Relaxed structures: P63/mmc C(0001) on P63mc AlN(10-10)

12 cells of C(0001) on 4 of AlN(10-10), with [11-20] along [0001]; the film is strained by +1.2% and −2.8% in the plane and +0.1% along its normal. The learned potential PET-MAD placed the film on the substrate, for up to three pairs of terminations. DFT then relaxed up to 6 Å on each side of the interface, with the rest of the substrate held and the rest of the film rigid, and the same atoms of each slab alone.

The strained slab of P63/mmc C(0001) alone (C96), relaxed in r2SCAN+rVV10:
96
Lattice="0 4.9718 0 -12.4063 0 0 0 0 24" pbc="T T F"
C -7.653 0.198 6.834
C -8.342 1.439 6.827
C -7.658 2.684 6.834
C -8.341 3.928 6.823
C -9.734 1.44 6.924
C -9.732 3.922 6.922
C -10.409 0.195 7.018
C -6.263 0.201 6.965
C -10.417 2.682 7.02
C -6.269 2.688 6.964
C -5.587 1.446 7.068
C -5.585 3.929 7.071
C -11.786 0.196 7.245
C -11.793 2.68 7.245
C -4.21 1.439 7.294
C -4.208 3.928 7.296
C -3.526 0.198 7.39
C -0.062 1.436 7.351
C -3.531 2.683 7.389
C -0.058 3.926 7.35
C -2.134 0.2 7.488
C -1.451 1.445 7.479
C -2.138 2.688 7.486
C -1.448 3.929 7.476
C -8.125 0.199 10.306
C -7.441 1.441 10.321
C -8.128 2.682 10.308
C -7.446 3.926 10.321
C -9.515 0.195 10.367
C -10.197 1.437 10.436
C -6.053 1.435 10.43
C -9.519 2.68 10.368
C -10.197 3.925 10.435
C -6.058 3.925 10.431
C -5.373 0.193 10.51
C -5.38 2.682 10.51
C -11.578 1.442 10.598
C -11.579 3.925 10.598
C -12.256 0.198 10.674
C -3.991 0.197 10.665
C -3.312 1.441 10.729
C -12.261 2.683 10.673
C -3.996 2.68 10.665
C -3.316 3.923 10.729
C -1.237 0.194 10.77
C -1.922 1.437 10.781
C -1.242 2.682 10.769
C -1.926 3.925 10.781
C -12.073 0.199 13.954
C -10.686 0.199 13.954
C -7.937 0.199 13.954
C -6.55 0.199 13.954
C -3.802 0.199 13.954
C -2.415 0.199 13.954
C -10.005 1.442 13.954
C -8.618 1.442 13.954
C -5.87 1.442 13.954
C -4.483 1.442 13.954
C -1.734 1.442 13.954
C -0.347 1.442 13.954
C -12.073 2.685 13.954
C -10.686 2.685 13.954
C -7.937 2.685 13.954
C -6.55 2.685 13.954
C -3.802 2.685 13.954
C -2.415 2.685 13.954
C -10.005 3.928 13.954
C -8.618 3.928 13.954
C -5.87 3.928 13.954
C -4.483 3.928 13.954
C -1.734 3.928 13.954
C -0.347 3.928 13.954
C -12.151 0.181 17.486
C -9.402 0.181 17.486
C -8.015 0.181 17.486
C -5.267 0.181 17.486
C -3.88 0.181 17.486
C -1.131 0.181 17.486
C -11.47 1.424 17.486
C -10.083 1.424 17.486
C -7.334 1.424 17.486
C -5.947 1.424 17.486
C -3.199 1.424 17.486
C -1.812 1.424 17.486
C -12.151 2.667 17.486
C -9.402 2.667 17.486
C -8.015 2.667 17.486
C -5.267 2.667 17.486
C -3.88 2.667 17.486
C -1.131 2.667 17.486
C -11.47 3.91 17.486
C -10.083 3.91 17.486
C -7.334 3.91 17.486
C -5.947 3.91 17.486
C -3.199 3.91 17.486
C -1.812 3.91 17.486
